Relaxed structures: Ru6ZnSi5

One point defect at a time was put into Ru6ZnSi5: Si vacancy (site 2 of 3); Zn-on-Si antisite (site 2 of 3); Zn-on-Ru antisite (next to 6 Ru, 6 Si and 2 Zn). The perfect cell has 24 atoms. Its lattice was held, and the atoms relaxed.

Ru6ZnSi5 (C2/m), relaxed in r2SCAN:
{"group": "C2/m", "cell": {"a": 7.159, "b": 12.374, "c": 4.122, "beta": 125.16}, "sites": [["Ru", "4i", 0.2406, 0.5, 0.7408], ["Ru", "8j", 0.2448, 0.3295, 0.2448], ["Si", "2b", 0, 0.5, 0], ["Si", "4g", 0, 0.1637, 0], ["Si", "4h", 0, 0.3326, 0.5], ["Zn", "2c", 0, 0, 0.5]]}

Ru6ZnSi5 (C2/m), relaxed in PBEsol:
{"group": "C2/m", "cell": {"a": 7.148, "b": 12.359, "c": 4.115, "beta": 125.15}, "sites": [["Ru", "4i", 0.2411, 0.5, 0.7413], ["Ru", "8j", 0.245, 0.3297, 0.245], ["Si", "2b", 0, 0.5, 0], ["Si", "4g", 0, 0.1635, 0], ["Si", "4h", 0, 0.3325, 0.5], ["Zn", "2c", 0, 0, 0.5]]}

A neutral Si vacancy (site 2 of 3) in Ru6ZnSi5 (C2/m), 24-atom cell, relaxed in r2SCAN:
23
Lattice="-2.0611 -2.9263 -6.187 2.0611 2.9263 -6.187 4.1223 -5.8526 0" pbc="T T T"
Ru 2.123 -4.33 -10.251
Ru 1.999 -1.523 -10.251
Si 0 0 -10.349
Si 2.009 -5.847 -8.3
Ru 4.147 -4.435 -8.268
Ru -0.024 -1.418 -8.268
Si 2.114 -0.005 -8.3
Si 2.061 -2.926 -8.187
Ru 2.056 -7.299 -6.197
Ru 2.057 -4.506 -6.249
Ru 2.065 -1.347 -6.249
Si 0 0 -6.187
Ru 2.067 1.447 -6.197
Zn 0.073 -2.934 -6.132
Zn 4.049 -2.918 -6.132
Si 2.063 -5.807 -4.115
Ru 4.179 -4.446 -4.086
Ru -0.057 -1.406 -4.086
Si 2.059 -0.046 -4.115
Ru 2.076 -4.391 -2.1
Ru 2.047 -1.461 -2.1
Si 0 0 -2.016
Si 2.061 -2.926 -0.001

A neutral Si vacancy (site 2 of 3) in Ru6ZnSi5 (C2/m), 24-atom cell, relaxed in PBEsol:
23
Lattice="-2.0577 -2.9221 -6.1794 2.0577 2.9221 -6.1794 4.1154 -5.8442 0" pbc="T T T"
Si 2.058 -2.922 -12.358
Si 0 0 -10.34
Ru 2.118 -4.324 -10.239
Ru 1.997 -1.52 -10.239
Si 2.005 -5.84 -8.293
Ru 4.141 -4.428 -8.258
Ru -0.026 -1.416 -8.258
Si 2.111 -0.004 -8.293
Si 2.058 -2.922 -8.175
Ru 2.053 -7.29 -6.188
Ru 2.053 -4.498 -6.242
Ru 2.062 -1.346 -6.242
Si 0 0 -6.181
Ru 2.062 1.446 -6.188
Zn 0.074 -2.93 -6.123
Zn 4.042 -2.915 -6.123
Si 2.059 -5.792 -4.111
Ru 4.172 -4.44 -4.082
Ru -0.056 -1.404 -4.082
Si 2.057 -0.052 -4.111
Ru 2.072 -4.384 -2.095
Ru 2.043 -1.46 -2.095
Si 0 0 -2.011

A neutral Zn-on-Si antisite (site 2 of 3) in Ru6ZnSi5 (C2/m), 24-atom cell, relaxed in r2SCAN:
24
Lattice="-2.0611 -2.9263 -6.187 2.0611 2.9263 -6.187 4.1223 -5.8526 0" pbc="T T T"
Si 0 0 -10.344
Ru 2.124 -4.328 -10.247
Ru 1.999 -1.525 -10.247
Si 2.038 -5.863 -8.288
Ru 4.138 -4.433 -8.27
Ru -0.016 -1.42 -8.27
Si 2.084 0.01 -8.288
Si 2.061 -2.926 -8.198
Ru 2.053 -7.291 -6.191
Ru 2.057 -4.504 -6.247
Ru 2.065 -1.349 -6.247
Si 0 0 -6.197
Ru 2.07 1.438 -6.191
Zn 0.042 -2.925 -6.149
Zn 4.081 -2.928 -6.149
Zn 2.061 -2.926 -4.21
Si 2.063 -5.823 -4.114
Ru 4.184 -4.454 -4.078
Ru -0.062 -1.399 -4.078
Si 2.059 -0.03 -4.114
Ru 2.072 -4.395 -2.088
Ru 2.05 -1.457 -2.088
Si 0 0 -2.007
Si 2.061 -2.926 -0.002

A neutral Zn-on-Si antisite (site 2 of 3) in Ru6ZnSi5 (C2/m), 24-atom cell, relaxed in PBEsol:
24
Lattice="-2.0577 -2.9221 -6.1794 2.0577 2.9221 -6.1794 4.1154 -5.8442 0" pbc="T T T"
Si 0 0 -10.336
Ru 2.118 -4.323 -10.236
Ru 1.997 -1.521 -10.236
Si 2.034 -5.854 -8.279
Ru 4.131 -4.424 -8.259
Ru -0.015 -1.42 -8.259
Si 2.081 0.01 -8.279
Si 2.058 -2.922 -8.185
Ru 2.049 -7.283 -6.182
Ru 2.054 -4.496 -6.24
Ru 2.061 -1.348 -6.24
Si 0 0 -6.189
Ru 2.066 1.439 -6.182
Zn 0.043 -2.921 -6.14
Zn 4.072 -2.924 -6.14
Zn 2.058 -2.922 -4.207
Si 2.059 -5.811 -4.109
Ru 4.175 -4.446 -4.074
Ru -0.06 -1.398 -4.074
Si 2.056 -0.033 -4.109
Ru 2.069 -4.387 -2.084
Ru 2.046 -1.457 -2.084
Si 0 0 -2.002
Si 2.058 -2.922 -0.001

A neutral Zn-on-Ru antisite (next to 6 Ru, 6 Si and 2 Zn) in Ru6ZnSi5 (C2/m), 24-atom cell, relaxed in r2SCAN (doubtful: the result may have an error that comes from the set-up or the analysis):
24
Lattice="-2.0611 -2.9263 -6.187 2.0611 2.9263 -6.187 4.1223 -5.8526 0" pbc="T T T"
Ru 2.09 -4.343 -10.295
Ru 2.067 -1.483 -10.269
Si 0 -0.043 -10.267
Si 2.057 -5.821 -8.333
Ru 4.117 -4.419 -8.284
Ru -0.029 -1.442 -8.264
Si 2.064 0.003 -8.263
Si 2.061 -2.924 -8.209
Zn 2.06 -7.32 -6.187
Ru 2.064 -4.593 -6.187
Zn 0.047 -2.941 -6.187
Zn 4.079 -2.927 -6.187
Ru 2.061 -1.395 -6.187
Si 0.089 0.049 -6.187
Si 4.03 0.064 -6.187
Ru 2.059 1.481 -6.187
Si 2.061 -2.924 -4.165
Ru 4.117 -4.419 -4.09
Ru -0.029 -1.442 -4.11
Si 2.064 0.003 -4.111
Si 2.057 -5.821 -4.041
Ru 2.09 -4.343 -2.079
Ru 2.067 -1.483 -2.105
Si 0 -0.043 -2.107

A neutral Zn-on-Ru antisite (next to 6 Ru, 6 Si and 2 Zn) in Ru6ZnSi5 (C2/m), 24-atom cell, relaxed in PBEsol (doubtful: the result may have an error that comes from the set-up or the analysis):
24
Lattice="-2.0577 -2.9221 -6.1794 2.0577 2.9221 -6.1794 4.1154 -5.8442 0" pbc="T T T"
Ru 2.087 -4.338 -10.286
Ru 2.064 -1.48 -10.259
Si 0 -0.043 -10.256
Si 2.053 -5.813 -8.32
Ru 4.11 -4.412 -8.272
Si 2.061 0.002 -8.254
Si 2.058 -2.919 -8.195
Ru -0.029 -1.442 -8.249
Zn 2.057 -7.31 -6.179
Ru 2.061 -4.578 -6.179
Zn 0.044 -2.936 -6.179
Zn 4.075 -2.921 -6.179
Ru 2.058 -1.396 -6.179
Si 0.085 0.05 -6.179
Si 4.028 0.064 -6.179
Ru 2.055 1.479 -6.179
Si 2.058 -2.919 -4.163
Ru 4.11 -4.412 -4.087
Ru -0.029 -1.442 -4.11
Si 2.061 0.002 -4.104
Si 2.053 -5.813 -4.039
Ru 2.087 -4.338 -2.073
Ru 2.064 -1.48 -2.1
Si 0 -0.043 -2.103
